Relaxed point defects in NbNi9Sn2 (P4/mmm)

Each is one defect in a periodic cell, named by the atoms that it adds and removes. Nearby atoms may have rearranged, and its site needn't be the most stable one. Unless it was free, the lattice is the bulk crystal's, which may come from another functional.

One interstitial H atom (HNb5Ni45Sn10), relaxed in r2SCAN with the lattice free:
61
Lattice="7.3626 -3.6813 0 3.6813 7.3626 0 0 0 10.9838" pbc="T T T"
Ni 7.366 -1.856 1.737
Ni 1.845 -0.016 1.737
Ni 5.526 -0.015 1.732
Ni 3.687 1.826 1.737
Ni 7.366 1.827 1.734
Ni 1.845 3.667 1.737
Ni 5.528 3.668 1.734
Ni 9.206 3.665 1.734
Ni 3.686 5.507 1.732
Ni 7.368 5.505 1.734
Ni 5.529 -1.859 3.606
Sn 3.696 -0.023 3.626
Sn 7.357 -0.007 3.626
Ni 1.845 1.826 3.59
Ni 5.523 1.829 3.606
Ni 9.204 1.822 3.606
Sn 3.694 3.676 3.626
Sn 7.367 3.666 3.635
Ni 5.53 5.51 3.606
Sn 3.677 7.337 3.626
Ni 7.348 -1.855 5.471
Ni 1.845 -0.034 5.471
Ni 5.526 -0.015 5.471
H 1.845 1.826 5.471
Ni 3.704 1.825 5.471
Ni 7.369 1.826 5.471
Ni 1.845 3.685 5.471
Ni 5.526 3.664 5.471
Ni 9.207 3.668 5.471
Ni 3.686 5.507 5.471
Ni 7.365 5.507 5.471
Ni 5.529 -1.859 7.336
Sn 3.696 -0.023 7.316
Sn 7.357 -0.007 7.316
Ni 5.523 1.829 7.336
Ni 9.204 1.822 7.336
Sn 3.694 3.676 7.316
Sn 7.367 3.666 7.307
Ni 5.53 5.51 7.336
Sn 3.677 7.337 7.316
Ni 1.845 1.826 7.352
Ni 7.366 -1.856 9.206
Ni 1.845 -0.016 9.206
Ni 5.526 -0.015 9.21
Ni 3.687 1.826 9.206
Ni 7.366 1.827 9.208
Ni 1.845 3.667 9.206
Ni 5.528 3.668 9.208
Ni 9.206 3.665 9.208
Ni 3.686 5.507 9.21
Ni 7.368 5.505 9.208
Ni 5.528 -1.856 10.963
Nb 3.684 -0.015 10.963
Nb 7.368 -0.015 10.963
Ni 1.845 1.826 10.963
Ni 5.525 1.826 10.963
Ni 9.207 1.824 10.963
Nb 3.686 3.665 10.963
Nb 7.367 3.666 10.963
Ni 5.526 5.508 10.963
Nb 3.685 7.349 10.963

One interstitial B atom (BNb8Ni72Sn16), relaxed in r2SCAN with the lattice free:
97
Lattice="-7.3692 -7.3692 0 7.3692 0 -11.0061 14.7384 -14.7384 -22.0121" pbc="T T T"
Ni 14.721 -20.271 -31.271
Ni 16.579 -18.413 -31.271
Ni 18.421 -16.578 -31.277
Ni 20.256 -14.744 -31.277
Ni 12.883 -20.271 -29.406
Sn 14.716 -18.408 -29.385
Ni 16.579 -16.575 -29.406
Sn 18.419 -14.741 -29.369
Ni 12.886 -18.419 -27.525
Ni 14.727 -16.578 -27.525
Ni 16.579 -14.742 -27.525
Ni 18.419 -12.901 -27.525
Sn 11.049 -18.43 -25.682
Sn 14.738 -14.741 -25.682
Ni 16.579 -12.901 -25.66
Ni 12.894 -16.586 -25.649
Ni 9.209 -18.436 -23.775
Ni 11.052 -16.594 -23.774
Ni 12.902 -14.744 -23.774
Ni 14.744 -12.901 -23.775
Nb 11.05 -18.429 -22.019
Ni 9.209 -16.586 -22.022
Ni 12.894 -16.586 -22.022
Nb 11.05 -14.742 -22.025
Nb 14.737 -14.742 -22.019
Ni 12.894 -12.901 -22.022
Nb 14.737 -11.06 -22.019
Ni 7.367 -16.578 -20.271
Ni 9.209 -14.736 -20.269
Ni 7.375 -12.901 -20.269
Ni 11.044 -12.901 -20.269
Ni 9.209 -11.067 -20.269
Ni 12.886 -11.059 -20.271
Ni 11.052 -9.224 -20.271
Ni 12.902 -7.375 -20.271
Ni 5.525 -16.586 -18.396
Sn 7.369 -14.741 -18.363
Ni 5.535 -12.901 -18.4
Ni 9.209 -12.901 -18.385
Sn 7.369 -11.061 -18.363
Sn 11.049 -11.061 -18.363
Ni 9.209 -9.227 -18.4
Sn 11.072 -7.394 -18.379
Ni 5.533 -14.753 -16.519
Ni 3.77 -12.901 -16.519
Ni 7.369 -12.901 -16.519
Ni 9.209 -11.061 -16.519
Ni 5.533 -11.05 -16.519
Ni 7.358 -9.225 -16.519
Ni 11.061 -9.225 -16.519
Ni 9.209 -7.462 -16.519
Sn 3.702 -14.764 -14.659
Sn 7.369 -11.061 -14.676
Sn 3.702 -11.039 -14.659
Sn 7.347 -7.394 -14.659
Ni 5.535 -12.901 -14.639
Ni 5.525 -9.217 -14.643
Ni 9.209 -9.227 -14.639
Ni 9.209 -5.532 -14.573
Ni 1.84 -14.759 -12.773
Ni 3.697 -12.901 -12.773
Ni 5.532 -11.059 -12.768
Ni 1.84 -11.044 -12.773
Ni 3.683 -9.209 -12.768
Ni 7.367 -9.224 -12.768
Ni 5.517 -7.375 -12.768
Ni 7.352 -5.532 -12.773
Ni 1.84 -12.901 -11.03
Nb 3.681 -11.06 -11.019
Ni 1.84 -9.217 -11.016
Ni 5.525 -9.217 -11.016
Nb 3.681 -7.373 -11.013
Nb 7.368 -7.373 -11.019
Ni 1.84 -5.532 -11.002
Ni 5.525 -5.532 -11.016
Nb 7.368 -3.691 -11.019
Ni -0.002 -9.224 -9.265
Ni 1.84 -7.389 -9.259
Ni 3.697 -5.532 -9.259
Ni 5.532 -3.69 -9.265
Ni 1.84 -5.532 -7.459
Ni -1.844 -9.217 -7.39
Sn -0.022 -7.394 -7.373
Sn 3.702 -3.67 -7.373
Ni -1.852 -7.384 -5.513
Ni -0.09 -5.532 -5.513
B 1.84 -5.532 -5.513
Ni 1.84 -3.602 -5.513
Ni 3.692 -1.84 -5.513
Sn -3.689 -7.372 -3.67
Sn -0.022 -3.67 -3.653
Ni -1.855 -5.532 -3.633
Ni 1.84 -1.837 -3.633
Ni -5.529 -7.367 -1.763
Ni -3.694 -5.532 -1.763
Ni -1.852 -3.69 -1.762
Ni -0.002 -1.84 -1.762

One interstitial C atom (CNb8Ni72Sn16), relaxed in r2SCAN with the lattice free:
97
Lattice="-7.3688 -7.3688 0 7.3688 0 -11.0096 14.7376 -14.7376 -22.0191" pbc="T T T"
Ni 14.725 -20.267 -31.273
Ni 16.581 -18.411 -31.273
Ni 18.423 -16.571 -31.287
Ni 20.254 -14.74 -31.287
Ni 12.888 -20.267 -29.407
Sn 14.709 -18.395 -29.403
Ni 16.581 -16.574 -29.407
Sn 18.421 -14.739 -29.374
Ni 12.894 -18.42 -27.531
Ni 14.734 -16.58 -27.531
Ni 16.581 -14.738 -27.531
Ni 18.421 -12.898 -27.531
Sn 11.053 -18.426 -25.688
Ni 12.896 -16.582 -25.65
Sn 14.74 -14.739 -25.688
Ni 16.581 -12.898 -25.666
Ni 9.212 -18.434 -23.78
Ni 11.054 -16.593 -23.775
Ni 12.907 -14.74 -23.775
Ni 14.748 -12.898 -23.78
Nb 7.372 -18.427 -22.02
Ni 9.212 -16.582 -22.026
Ni 12.896 -16.582 -22.026
Nb 11.051 -14.737 -22.032
Ni 12.896 -12.898 -22.026
Ni 7.369 -16.571 -20.277
Ni 9.212 -14.731 -20.273
Ni 7.379 -12.898 -20.273
Ni 11.045 -12.898 -20.273
Ni 9.212 -11.065 -20.273
Ni 12.885 -11.055 -20.277
Ni 11.054 -9.224 -20.277
Ni 12.907 -7.372 -20.277
Ni 5.527 -16.582 -18.402
Sn 7.371 -14.739 -18.364
Ni 5.535 -12.898 -18.397
Ni 9.212 -12.898 -18.387
Sn 7.371 -11.057 -18.364
Sn 11.053 -11.057 -18.364
Ni 9.212 -9.221 -18.397
Sn 11.083 -7.4 -18.393
Ni 5.53 -14.745 -16.521
Ni 3.717 -12.898 -16.521
Ni 7.371 -12.898 -16.521
Ni 5.53 -11.051 -16.521
Ni 9.212 -11.057 -16.521
Ni 7.365 -9.216 -16.521
Ni 11.059 -9.216 -16.521
Ni 9.212 -7.403 -16.521
Sn 7.371 -11.057 -14.679
Sn 3.714 -14.769 -14.65
Ni 5.535 -12.898 -14.646
Sn 3.714 -11.027 -14.65
Ni 5.527 -9.213 -14.641
Ni 9.212 -9.221 -14.646
Sn 7.341 -7.4 -14.65
Ni 9.212 -5.529 -14.631
Ni 1.843 -14.753 -12.78
Ni 3.698 -12.898 -12.78
Ni 5.538 -11.055 -12.766
Ni 1.843 -11.042 -12.78
Ni 3.686 -9.202 -12.766
Ni 7.369 -9.224 -12.766
Ni 5.516 -7.372 -12.766
Ni 7.356 -5.529 -12.78
Ni 1.843 -12.898 -11.033
Nb 3.683 -11.058 -11.023
Ni 1.843 -9.213 -11.017
Ni 5.527 -9.213 -11.017
Nb 0.003 -7.369 -11.011
Nb 3.683 -7.369 -11.011
Nb 7.372 -7.369 -11.023
Ni 1.843 -5.529 -11.001
Ni 5.527 -5.529 -11.017
Nb 3.683 -3.689 -11.011
Nb 7.372 -3.689 -11.023
Ni 0 -9.224 -9.268
Ni 1.843 -7.384 -9.254
Ni 3.698 -5.529 -9.254
Ni 5.538 -3.686 -9.268
Ni -1.841 -9.213 -7.393
Sn -0.028 -7.4 -7.383
Ni 1.843 -5.529 -7.403
Sn 3.714 -3.658 -7.383
Ni -1.844 -7.376 -5.512
Ni -0.032 -5.529 -5.512
C 1.843 -5.529 -5.512
Ni 1.843 -3.654 -5.512
Ni 3.69 -1.842 -5.512
Sn -3.685 -7.37 -3.669
Ni -1.849 -5.529 -3.636
Sn -0.028 -3.658 -3.64
Ni 1.843 -1.837 -3.636
Ni -5.526 -7.362 -1.76
Ni -3.693 -5.529 -1.76
Ni -1.853 -3.686 -1.756
Ni 0 -1.833 -1.756

One interstitial N atom (NNb8Ni72Sn16), relaxed in r2SCAN with the lattice free:
97
Lattice="-7.3601 -7.3977 0 7.3601 0 -10.9962 14.7201 -14.7955 -21.9924" pbc="T T T"
Ni 14.725 -20.346 -31.234
Ni 16.565 -18.509 -31.231
Ni 18.405 -16.647 -31.235
Ni 20.245 -14.785 -31.231
Ni 12.88 -20.346 -29.353
Sn 14.725 -18.513 -29.322
Ni 16.564 -16.66 -29.347
Sn 18.402 -14.799 -29.336
Ni 12.881 -18.498 -27.499
Ni 14.725 -16.647 -27.499
Ni 16.569 -14.796 -27.5
Ni 18.405 -12.948 -27.499
Sn 11.049 -18.495 -25.662
Ni 12.887 -16.634 -25.651
Sn 14.725 -14.781 -25.676
Ni 16.57 -12.948 -25.645
Ni 9.205 -18.509 -23.768
Ni 11.045 -16.647 -23.763
Ni 12.885 -14.785 -23.768
Ni 14.725 -12.948 -23.764
Ni 9.199 -20.346 -22.001
Ni 9.22 -16.679 -22.001
Ni 12.87 -16.616 -22.001
Nb 11.041 -14.788 -22.001
Nb 14.725 -14.792 -22.001
Ni 9.287 -12.948 -22.001
Ni 12.891 -12.948 -22.001
Nb 11.041 -11.109 -22.001
Nb 14.725 -11.105 -22.001
Ni 12.87 -9.281 -22.001
Nb 14.725 -7.55 -22.001
Ni 7.365 -16.687 -20.212
Ni 9.219 -14.85 -20.223
Ni 11.056 -12.948 -20.229
Ni 12.885 -11.112 -20.234
Ni 9.219 -11.047 -20.223
Ni 11.045 -9.25 -20.238
Ni 12.872 -7.452 -20.223
Ni 7.365 -12.948 -20.108
Ni 5.527 -16.66 -18.351
Ni 9.204 -9.237 -18.351
Sn 7.365 -14.807 -18.335
Ni 5.514 -12.948 -18.344
Ni 9.216 -12.948 -18.344
Sn 7.365 -11.09 -18.335
Sn 11.042 -11.097 -18.34
Sn 11.049 -7.402 -18.34
Ni 5.521 -14.796 -16.503
Ni 7.365 -12.948 -16.51
Ni 5.521 -11.101 -16.503
Ni 9.209 -11.101 -16.503
Ni 7.365 -9.25 -16.503
Ni 11.045 -9.25 -16.503
Ni 9.209 -7.399 -16.502
Ni 11.045 -5.551 -16.503
Sn 3.682 -14.799 -14.666
Sn 3.682 -11.097 -14.666
Sn 7.365 -11.115 -14.68
Ni 5.527 -9.262 -14.655
Ni 9.204 -9.262 -14.655
Sn 7.365 -7.409 -14.671
Ni 9.216 -5.551 -14.662
Ni 5.52 -12.948 -14.649
Ni 7.365 -5.551 -12.898
Ni 1.859 -14.85 -12.782
Ni 3.696 -12.948 -12.777
Ni 5.525 -11.112 -12.771
Ni 1.859 -11.047 -12.782
Ni 7.365 -9.289 -12.794
Ni 3.685 -9.25 -12.767
Ni 5.511 -7.452 -12.782
Ni 1.86 -9.218 -11.005
Nb 3.69 -7.39 -11.005
Ni 5.444 -5.551 -11.005
N 7.365 -5.551 -11.005
Nb 3.69 -3.711 -11.005
Nb 7.365 -3.552 -11.005
Ni 0.005 -9.21 -9.215
Ni 1.845 -7.388 -9.238
Ni 3.675 -5.551 -9.232
Ni 5.511 -3.649 -9.227
Ni -1.833 -9.237 -7.355
Ni 1.85 -5.551 -7.361
Sn 0.005 -7.384 -7.329
Sn 3.689 -3.7 -7.344
Ni -1.839 -7.399 -5.506
Ni 0.005 -5.551 -5.499
Ni 1.849 -3.703 -5.506
Ni 3.685 -1.852 -5.507
Sn -3.671 -7.402 -3.67
Ni -1.846 -5.551 -3.665
Sn 0.005 -3.692 -3.674
Ni 1.844 -1.839 -3.659
Ni -5.515 -7.388 -1.775
Ni -3.686 -5.551 -1.781
Ni -1.849 -3.649 -1.786
Ni 0.005 -1.812 -1.798

One interstitial O atom (Nb8Ni72OSn16), relaxed in r2SCAN with the lattice free:
97
Lattice="-7.3707 -7.3833 0 7.3707 0 -11.0089 14.7413 -14.7667 -22.0178" pbc="T T T"
Ni 14.746 -20.307 -31.271
Ni 16.584 -18.468 -31.268
Ni 18.432 -16.615 -31.277
Ni 20.28 -14.762 -31.268
Ni 12.903 -20.307 -29.385
Sn 14.746 -18.473 -29.36
Ni 16.588 -16.625 -29.384
Sn 18.428 -14.774 -29.371
Ni 12.901 -18.46 -27.534
Ni 14.746 -16.615 -27.531
Ni 16.592 -14.77 -27.528
Ni 18.432 -12.923 -27.531
Sn 11.065 -18.456 -25.69
Ni 12.905 -16.605 -25.677
Sn 14.746 -14.757 -25.702
Ni 16.59 -12.923 -25.677
Ni 9.213 -18.468 -23.794
Ni 11.061 -16.615 -23.785
Ni 12.909 -14.762 -23.794
Ni 14.747 -12.923 -23.791
Ni 9.204 -20.307 -22.027
Ni 9.226 -16.63 -22.027
Ni 12.897 -16.599 -22.027
Nb 11.064 -14.754 -22.027
Ni 9.367 -12.923 -22.027
Ni 12.919 -12.923 -22.027
Nb 11.064 -11.092 -22.027
Nb 14.747 -11.079 -22.027
Ni 12.897 -9.247 -22.027
Nb 14.747 -7.534 -22.027
Ni 9.228 -14.803 -20.253
Ni 12.909 -11.085 -20.259
Ni 9.228 -11.044 -20.253
Ni 11.061 -9.232 -20.268
Ni 12.895 -7.42 -20.253
Ni 7.376 -16.64 -20.243
Ni 11.089 -12.923 -20.235
Ni 7.376 -12.923 -20.065
Ni 5.534 -16.625 -18.376
Sn 11.058 -11.073 -18.363
Ni 9.217 -9.221 -18.376
Sn 11.065 -7.39 -18.363
Sn 7.376 -14.778 -18.35
Ni 5.508 -12.923 -18.348
Ni 9.243 -12.923 -18.348
Sn 7.376 -11.068 -18.35
Ni 5.53 -14.77 -16.519
Ni 7.376 -12.923 -16.523
Ni 5.53 -11.077 -16.519
Ni 9.222 -11.077 -16.519
Ni 7.376 -9.232 -16.522
Ni 11.061 -9.232 -16.522
Ni 9.222 -7.386 -16.525
Ni 11.061 -5.54 -16.522
Sn 3.687 -14.774 -14.682
Ni 5.532 -12.923 -14.668
Sn 3.687 -11.073 -14.682
Sn 7.376 -11.09 -14.693
Ni 5.534 -9.242 -14.669
Ni 9.217 -9.242 -14.669
Sn 7.376 -7.395 -14.694
Ni 9.243 -5.54 -14.696
Ni 7.376 -5.54 -12.979
Ni 1.857 -14.803 -12.791
Ni 3.719 -12.923 -12.809
Ni 5.538 -11.085 -12.785
Ni 1.857 -11.044 -12.791
Ni 7.376 -9.257 -12.801
Ni 3.69 -9.232 -12.777
Ni 5.524 -7.42 -12.791
Ni 1.855 -9.216 -11.018
Nb 3.687 -7.371 -11.018
Ni 5.385 -5.54 -11.018
O 7.376 -5.54 -11.018
Nb 3.687 -3.709 -11.018
Nb 7.376 -3.545 -11.018
Ni 0.005 -9.206 -9.234
Ni 1.843 -7.379 -9.25
Ni 3.662 -5.54 -9.226
Ni 5.524 -3.66 -9.245
Ni -1.836 -9.221 -7.367
Ni 1.849 -5.54 -7.367
Sn 3.694 -3.689 -7.354
Sn 0.005 -7.373 -7.342
Ni -1.841 -7.386 -5.516
Ni 0.005 -5.54 -5.513
Ni 1.851 -3.693 -5.516
Ni 3.69 -1.848 -5.513
Sn -3.677 -7.39 -3.673
Ni -1.862 -5.54 -3.687
Sn 0.005 -3.685 -3.686
Ni 1.847 -1.838 -3.66
Ni -5.528 -7.379 -1.776
Ni -3.708 -5.54 -1.8
Ni -1.847 -3.66 -1.782
Ni 0.005 -1.823 -1.792
Nb 0.005 -0.001 -0.009

One interstitial He atom (HeNb8Ni72Sn16), relaxed in r2SCAN with the lattice free:
97
Lattice="-7.3759 -7.3759 0 7.3759 0 -11.0122 14.7519 -14.7519 -22.0244" pbc="T T T"
Ni 18.458 -16.589 -31.254
Ni 20.293 -14.754 -31.254
Ni 14.777 -20.28 -31.231
Ni 16.608 -18.449 -31.231
Ni 12.886 -20.28 -29.416
Sn 14.75 -18.422 -29.365
Ni 16.608 -16.558 -29.416
Sn 18.448 -14.744 -29.358
Ni 11.074 -20.28 -27.507
Ni 12.902 -18.423 -27.513
Ni 14.751 -16.574 -27.513
Ni 16.608 -14.746 -27.507
Sn 11.075 -18.438 -25.663
Sn 14.766 -14.747 -25.663
Ni 12.92 -16.592 -25.635
Ni 16.608 -12.904 -25.645
Ni 9.232 -18.441 -23.757
Ni 11.084 -16.604 -23.758
Ni 12.932 -14.756 -23.758
Ni 14.769 -12.904 -23.757
Nb 7.392 -18.44 -21.993
Ni 9.232 -16.634 -21.956
Nb 7.39 -14.747 -22.006
Nb 11.075 -14.747 -22.006
Ni 12.962 -12.904 -21.956
Nb 11.075 -11.062 -22.006
Ni 12.92 -9.216 -22.002
Ni 9.232 -14.736 -20.256
Ni 7.4 -12.904 -20.255
Ni 11.064 -12.904 -20.256
Ni 9.232 -11.072 -20.255
Ni 7.383 -16.589 -20.242
Ni 12.917 -11.055 -20.242
Ni 11.082 -9.22 -20.242
Ni 12.924 -7.378 -20.242
Ni 5.545 -16.592 -18.367
Ni 5.578 -12.904 -18.404
Ni 9.232 -12.904 -18.359
Ni 9.232 -9.25 -18.404
Sn 11.091 -7.387 -18.353
Sn 7.393 -14.744 -18.346
Sn 7.392 -11.064 -18.346
Sn 11.072 -11.065 -18.346
Ni 3.853 -12.905 -16.585
Ni 9.233 -7.525 -16.585
Ni 3.714 -16.61 -16.501
Ni 5.562 -14.761 -16.501
Ni 7.391 -12.904 -16.495
Ni 9.232 -11.063 -16.495
Ni 5.562 -11.047 -16.501
Ni 7.375 -9.234 -16.501
Ni 9.23 -5.526 -15.343
Sn 3.694 -14.742 -14.676
Sn 3.694 -11.067 -14.676
Sn 7.39 -11.062 -14.651
Sn 7.395 -7.366 -14.676
Ni 5.548 -12.904 -14.631
Ni 5.544 -9.216 -14.623
Ni 9.232 -9.22 -14.631
He 1.862 -12.91 -13.712
Ni 1.856 -14.911 -12.695
Ni 3.863 -12.904 -12.695
Ni 5.556 -11.053 -12.746
Ni 1.856 -10.9 -12.697
Ni 3.708 -9.205 -12.746
Ni 7.381 -9.228 -12.746
Ni 5.533 -7.38 -12.746
Ni 7.228 -5.528 -12.697
Ni 1.856 -12.904 -11.024
Nb 0.013 -11.061 -10.994
Nb 0.016 -7.369 -10.981
Nb 3.697 -7.369 -10.981
Ni 1.856 -5.528 -10.976
Nb 3.697 -3.688 -10.981
Ni 5.544 -1.84 -10.99
Ni 1.856 -9.176 -10.945
Ni 5.504 -5.528 -10.945
Ni 0.007 -9.219 -9.23
Ni 1.857 -7.361 -9.207
Ni 3.689 -5.529 -9.207
Ni 5.547 -3.679 -9.23
Ni -1.832 -9.216 -7.355
Sn -0.002 -7.387 -7.34
Ni 1.856 -5.528 -7.274
Sn 3.715 -3.67 -7.34
Ni -0.142 -5.529 -5.574
Ni 1.857 -3.53 -5.574
Ni -3.662 -9.198 -5.489
Ni -1.85 -7.386 -5.489
Sn 0.019 -3.691 -3.664
Sn -3.677 -7.371 -3.638
Ni -1.835 -5.528 -3.618
Ni 1.856 -1.837 -3.618
Ni -5.52 -7.367 -1.733
Ni -3.681 -5.528 -1.733
Ni -1.843 -3.677 -1.734
Ni 0.005 -1.829 -1.734
